Relaxed structures: P-3m1 Sb2Te(0001) on F-43m SiGe(110)

5 cells of Sb2Te(0001) on 4 of SiGe(110), with [1-100] along [1-10]; the film is strained by +4.6% and +2.5% in the plane and −5.6% along its normal. The learned potential PET-MAD placed the film on the substrate, for up to three pairs of terminations. DFT then relaxed up to 6 Å on each side of the interface, with the rest of the substrate held and the rest of the film rigid, and the same atoms of each slab alone.

The interface (48 Ge, 8 H, 30 Sb, 48 Si and 15 Te atoms), relaxed in r2SCAN+rVV10:
149
Lattice="-7.8213 0 0 -3.9106 -11.061 0 0 0 53.76" pbc="T T F"
H -7.808 -10.541 7.219
H -3.897 -10.541 7.219
H -9.77 -7.421 7.189
H -5.859 -7.421 7.189
H -7.808 -5.011 7.219
H -3.897 -5.011 7.219
H -5.859 -1.89 7.189
H -1.949 -1.89 7.189
Si -7.814 -9.662 8.426
Si -3.903 -9.662 8.426
Ge -9.769 -8.313 8.441
Ge -5.858 -8.313 8.441
Si -7.814 -4.132 8.426
Si -3.903 -4.132 8.426
Ge -5.858 -2.783 8.441
Ge -1.948 -2.783 8.441
Ge -11.725 -11.059 10.361
Ge -7.814 -11.059 10.361
Si -9.771 -6.908 10.361
Si -5.86 -6.908 10.361
Ge -7.814 -5.528 10.361
Ge -3.903 -5.528 10.361
Si -5.86 -1.377 10.361
Si -1.95 -1.377 10.361
Si -7.819 -9.677 12.314
Si -3.908 -9.677 12.314
Ge -9.773 -8.294 12.316
Ge -5.862 -8.294 12.316
Si -7.819 -4.147 12.314
Si -3.908 -4.147 12.314
Ge -5.862 -2.764 12.316
Ge -1.952 -2.764 12.316
Si -9.777 -6.913 14.27
Si -5.866 -6.913 14.27
Ge -7.821 -5.53 14.27
Ge -3.911 -5.53 14.27
Si -5.866 -1.383 14.27
Si -1.955 -1.383 14.27
Ge -3.911 0 14.27
Ge 0 0 14.27
Si -7.821 -9.678 16.225
Si -3.911 -9.678 16.225
Ge -9.777 -8.296 16.225
Ge -5.866 -8.296 16.225
Si -7.821 -4.148 16.225
Si -3.911 -4.148 16.225
Ge -5.866 -2.765 16.225
Ge -1.955 -2.765 16.225
Si -9.777 -6.913 18.18
Si -5.866 -6.913 18.18
Ge -7.821 -5.53 18.18
Ge -3.911 -5.53 18.18
Si -5.866 -1.383 18.18
Si -1.955 -1.383 18.18
Ge -3.911 0 18.18
Ge 0 0 18.18
Si -7.821 -9.678 20.136
Si -3.911 -9.678 20.136
Ge -9.777 -8.296 20.136
Ge -5.866 -8.296 20.136
Si -7.821 -4.148 20.136
Si -3.911 -4.148 20.136
Ge -5.866 -2.765 20.136
Ge -1.955 -2.765 20.136
Si -9.777 -6.913 22.091
Si -5.866 -6.913 22.091
Ge -7.821 -5.53 22.091
Ge -3.911 -5.53 22.091
Si -5.866 -1.383 22.091
Si -1.955 -1.383 22.091
Ge -3.911 0 22.091
Ge 0 0 22.091
Si -7.821 -9.678 24.046
Si -3.911 -9.678 24.046
Ge -9.777 -8.296 24.046
Ge -5.866 -8.296 24.046
Si -7.821 -4.148 24.046
Si -3.911 -4.148 24.046
Ge -5.866 -2.765 24.046
Ge -1.955 -2.765 24.046
Ge -7.814 -11.048 26.007
Ge -3.918 -11.031 26.039
Si -9.769 -6.939 26.022
Si -5.865 -6.946 26.044
Ge -7.801 -5.568 25.953
Ge -3.924 -5.564 25.972
Si -1.956 -1.356 25.957
Si -5.866 -1.378 26.058
Ge -1.95 -2.825 27.814
Si -7.818 -4.165 27.858
Si -3.91 -4.164 27.891
Si -7.754 -9.76 28.019
Si -3.957 -9.62 28.01
Ge -9.724 -8.388 27.953
Ge -5.915 -8.223 28.11
Ge -5.863 -2.757 28.065
Ge -3.859 -5.604 29.783
Ge -7.953 -5.446 29.848
Si -1.914 -1.544 29.779
Si -9.774 -7.036 29.905
Ge -0.081 -0.039 29.892
Si -5.761 -1.19 29.973
Ge -7.642 -10.941 30.126
Si -5.927 -6.726 30.116
Sb -8.655 -3.397 31.481
Sb -3.487 -4.169 31.935
Sb -5.324 -10.106 32.115
Sb -9.183 -8.219 32.202
Sb -5.504 -1.663 32.544
Sb -5.877 -7.172 32.755
Sb -10.676 -10.343 33.612
Sb -3.124 -6.418 33.603
Sb -2.754 -1.228 33.599
Sb -6.652 -4.1 33.711
Sb -8.036 -10.602 35.745
Sb -8.166 -6.068 35.836
Sb -4.295 -3.908 35.797
Sb -8.095 -1.709 35.784
Sb -4.177 -8.353 35.902
Sb -5.521 -10.528 37.29
Sb -9.431 -8.316 37.29
Sb -5.521 -6.103 37.29
Sb -1.61 -3.891 37.29
Sb -5.521 -1.679 37.29
Te -10.723 -10.525 39.637
Te -6.813 -8.313 39.637
Te -2.902 -6.101 39.637
Te -6.813 -3.889 39.637
Te -2.902 -1.676 39.637
Sb -8.118 -10.523 41.247
Sb -4.207 -8.311 41.247
Sb -8.118 -6.099 41.247
Sb -4.207 -3.887 41.247
Sb -8.118 -1.674 41.247
Te -5.55 -10.524 43.094
Te -9.46 -8.312 43.094
Te -5.55 -6.1 43.094
Te -1.639 -3.888 43.094
Te -5.55 -1.675 43.094
Sb -10.791 -10.524 44.984
Sb -6.88 -8.311 44.984
Sb -2.969 -6.099 44.984
Sb -6.88 -3.887 44.984
Sb -2.969 -1.675 44.984
Te -8.198 -10.524 46.586
Te -4.287 -8.312 46.586
Te -8.198 -6.1 46.586
Te -4.287 -3.887 46.586
Te -8.198 -1.675 46.586

The strained slab of P-3m1 Sb2Te(0001) alone (30 Sb and 15 Te atoms), relaxed in r2SCAN+rVV10:
45
Lattice="-7.8213 0 0 -3.9106 -11.061 0 0 0 28" pbc="T T F"
Sb -5.481 -10.554 6.742
Sb -9.392 -8.342 6.739
Sb -5.481 -6.129 6.744
Sb -1.57 -3.918 6.739
Sb -5.481 -1.704 6.742
Sb -10.696 -10.554 8.214
Sb -6.787 -8.343 8.214
Sb -2.874 -6.131 8.214
Sb -6.786 -3.918 8.214
Sb -2.875 -1.707 8.214
Sb -8.104 -10.565 10.457
Sb -4.193 -8.352 10.457
Sb -8.103 -6.14 10.457
Sb -4.192 -3.928 10.457
Sb -8.103 -1.716 10.457
Sb -5.502 -10.564 11.918
Sb -9.412 -8.352 11.918
Sb -5.502 -6.14 11.918
Sb -1.591 -3.927 11.918
Sb -5.502 -1.715 11.918
Te -10.704 -10.561 14.264
Te -6.794 -8.349 14.264
Te -2.883 -6.137 14.264
Te -6.794 -3.925 14.264
Te -2.883 -1.713 14.264
Sb -8.099 -10.559 15.875
Sb -4.188 -8.347 15.875
Sb -8.099 -6.135 15.875
Sb -4.189 -3.923 15.875
Sb -8.099 -1.711 15.875
Te -5.531 -10.56 17.722
Te -9.441 -8.348 17.722
Te -5.531 -6.136 17.722
Te -1.62 -3.924 17.722
Te -5.531 -1.711 17.722
Sb -10.772 -10.56 19.612
Sb -6.861 -8.348 19.612
Sb -2.95 -6.135 19.612
Sb -6.861 -3.923 19.612
Sb -2.95 -1.711 19.612
Te -8.179 -10.56 21.214
Te -4.268 -8.348 21.214
Te -8.179 -6.136 21.214
Te -4.268 -3.924 21.214
Te -8.179 -1.711 21.214

The interface (48 Ge, 8 H, 30 Sb, 48 Si and 15 Te atoms), relaxed in r2SCAN+rVV10:
149
Lattice="-7.8213 0 0 -3.9106 -11.061 0 0 0 53.76" pbc="T T F"
H -7.808 -10.541 7.194
H -3.897 -10.541 7.194
H -9.77 -7.421 7.164
H -5.859 -7.421 7.164
H -7.808 -5.011 7.194
H -3.897 -5.011 7.194
H -5.859 -1.89 7.164
H -1.949 -1.89 7.164
Si -7.814 -9.662 8.401
Si -3.903 -9.662 8.401
Ge -9.769 -8.313 8.417
Ge -5.858 -8.313 8.417
Si -7.814 -4.132 8.401
Si -3.903 -4.132 8.401
Ge -5.858 -2.783 8.417
Ge -1.948 -2.783 8.417
Ge -11.725 -11.059 10.336
Ge -7.814 -11.059 10.336
Si -9.771 -6.908 10.336
Si -5.86 -6.908 10.336
Ge -7.814 -5.528 10.336
Ge -3.903 -5.528 10.336
Si -5.86 -1.377 10.336
Si -1.95 -1.377 10.336
Si -7.819 -9.677 12.289
Si -3.908 -9.677 12.289
Ge -9.773 -8.294 12.291
Ge -5.862 -8.294 12.291
Si -7.819 -4.147 12.289
Si -3.908 -4.147 12.289
Ge -5.862 -2.764 12.291
Ge -1.952 -2.764 12.291
Si -9.777 -6.913 14.245
Si -5.866 -6.913 14.245
Ge -7.821 -5.53 14.245
Ge -3.911 -5.53 14.245
Si -5.866 -1.383 14.245
Si -1.955 -1.383 14.245
Ge -3.911 0 14.245
Ge 0 0 14.245
Si -7.821 -9.678 16.2
Si -3.911 -9.678 16.2
Ge -9.777 -8.296 16.2
Ge -5.866 -8.296 16.2
Si -7.821 -4.148 16.2
Si -3.911 -4.148 16.2
Ge -5.866 -2.765 16.2
Ge -1.955 -2.765 16.2
Si -9.777 -6.913 18.156
Si -5.866 -6.913 18.156
Ge -7.821 -5.53 18.156
Ge -3.911 -5.53 18.156
Si -5.866 -1.383 18.156
Si -1.955 -1.383 18.156
Ge -3.911 0 18.156
Ge 0 0 18.156
Si -7.821 -9.678 20.111
Si -3.911 -9.678 20.111
Ge -9.777 -8.296 20.111
Ge -5.866 -8.296 20.111
Si -7.821 -4.148 20.111
Si -3.911 -4.148 20.111
Ge -5.866 -2.765 20.111
Ge -1.955 -2.765 20.111
Si -9.777 -6.913 22.066
Si -5.866 -6.913 22.066
Ge -7.821 -5.53 22.066
Ge -3.911 -5.53 22.066
Si -5.866 -1.383 22.066
Si -1.955 -1.383 22.066
Ge -3.911 0 22.066
Ge 0 0 22.066
Si -7.821 -9.678 24.022
Si -3.911 -9.678 24.022
Ge -9.777 -8.296 24.022
Ge -5.866 -8.296 24.022
Si -7.821 -4.148 24.022
Si -3.911 -4.148 24.022
Ge -5.866 -2.765 24.022
Ge -1.955 -2.765 24.022
Si -5.885 -6.84 25.899
Ge -7.808 -0.042 25.94
Si -9.776 -6.881 26.005
Ge -7.834 -5.471 26.005
Ge -3.92 -5.481 26.023
Si -5.868 -1.423 26.02
Si -1.959 -1.409 26.001
Ge -3.928 -0.038 25.954
Ge -5.91 -8.343 27.695
Si -3.924 -9.626 27.801
Si -7.818 -9.736 27.888
Ge -9.747 -8.299 27.956
Si -3.955 -4.083 28.03
Ge -1.939 -2.785 27.993
Si -7.807 -4.202 28.057
Ge -5.936 -2.691 28.098
Si -5.927 -7.093 29.666
Ge -4.114 -10.927 29.767
Ge -3.95 -5.746 29.789
Si -9.605 -6.832 29.897
Si -2.109 -1.292 29.863
Si -5.869 -0.973 29.896
Ge -7.797 -10.678 30.101
Ge -7.681 -5.418 30.171
Te -5.09 -8.88 31.39
Te -1.438 -2.791 31.936
Te -9.358 -7.946 32.244
Te -5.105 -5.186 32.244
Te -5.348 -1.275 32.457
Sb -1.911 -0.382 33.476
Sb -10.868 -10.222 33.778
Sb -2.779 -5.506 33.854
Sb -6.772 -7.626 33.99
Sb -6.654 -3.282 34.011
Te -4.087 -7.653 35.591
Te -7.923 -9.821 35.722
Te -4.123 -3.299 35.683
Te -7.93 -5.581 35.82
Te -8.051 -1.141 35.76
Sb -5.409 -9.924 37.614
Sb -9.32 -7.711 37.614
Sb -5.409 -5.499 37.614
Sb -1.498 -3.287 37.614
Sb -5.409 -1.075 37.614
Te -10.626 -9.921 39.224
Te -6.715 -7.709 39.224
Te -2.805 -5.497 39.224
Te -6.715 -3.285 39.224
Te -2.805 -1.072 39.224
Sb -8.007 -9.923 41.574
Sb -4.096 -7.711 41.574
Sb -8.007 -5.499 41.574
Sb -4.096 -3.287 41.574
Sb -8.007 -1.074 41.574
Sb -5.411 -9.92 43.009
Sb -9.321 -7.708 43.009
Sb -5.411 -5.495 43.009
Sb -1.5 -3.283 43.009
Sb -5.411 -1.071 43.009
Sb -10.637 -9.922 45.264
Sb -6.727 -7.71 45.264
Sb -2.816 -5.497 45.264
Sb -6.727 -3.285 45.264
Sb -2.816 -1.073 45.264
Sb -8.045 -9.924 46.705
Sb -4.134 -7.711 46.705
Sb -8.045 -5.499 46.705
Sb -4.134 -3.287 46.705
Sb -8.045 -1.075 46.705

The strained slab of P-3m1 Sb2Te(0001) alone (30 Sb and 15 Te atoms), relaxed in r2SCAN+rVV10:
45
Lattice="-7.8213 0 0 -3.9106 -11.061 0 0 0 28" pbc="T T F"
Te -5.335 -9.767 6.73
Te -9.246 -7.554 6.731
Te -5.335 -5.342 6.726
Te -1.424 -3.13 6.729
Te -5.335 -0.918 6.729
Sb -10.563 -9.76 8.336
Sb -6.651 -7.546 8.337
Sb -2.742 -5.335 8.336
Sb -6.651 -3.124 8.335
Sb -2.741 -0.912 8.336
Te -7.974 -9.766 10.232
Te -4.064 -7.554 10.233
Te -7.975 -5.342 10.233
Te -4.064 -3.129 10.233
Te -7.974 -0.917 10.232
Sb -5.398 -9.765 12.122
Sb -9.309 -7.553 12.122
Sb -5.398 -5.34 12.122
Sb -1.487 -3.128 12.122
Sb -5.398 -0.916 12.122
Te -10.615 -9.762 13.732
Te -6.704 -7.55 13.732
Te -2.794 -5.338 13.732
Te -6.704 -3.126 13.732
Te -2.794 -0.914 13.732
Sb -7.996 -9.764 16.082
Sb -4.085 -7.552 16.082
Sb -7.996 -5.34 16.082
Sb -4.085 -3.128 16.082
Sb -7.996 -0.916 16.082
Sb -5.4 -9.761 17.517
Sb -9.31 -7.549 17.517
Sb -5.4 -5.337 17.517
Sb -1.489 -3.124 17.517
Sb -5.4 -0.912 17.517
Sb -10.626 -9.763 19.772
Sb -6.716 -7.551 19.772
Sb -2.805 -5.339 19.772
Sb -6.716 -3.127 19.772
Sb -2.805 -0.914 19.772
Sb -8.034 -9.765 21.213
Sb -4.123 -7.553 21.213
Sb -8.034 -5.34 21.213
Sb -4.123 -3.128 21.213
Sb -8.034 -0.916 21.213
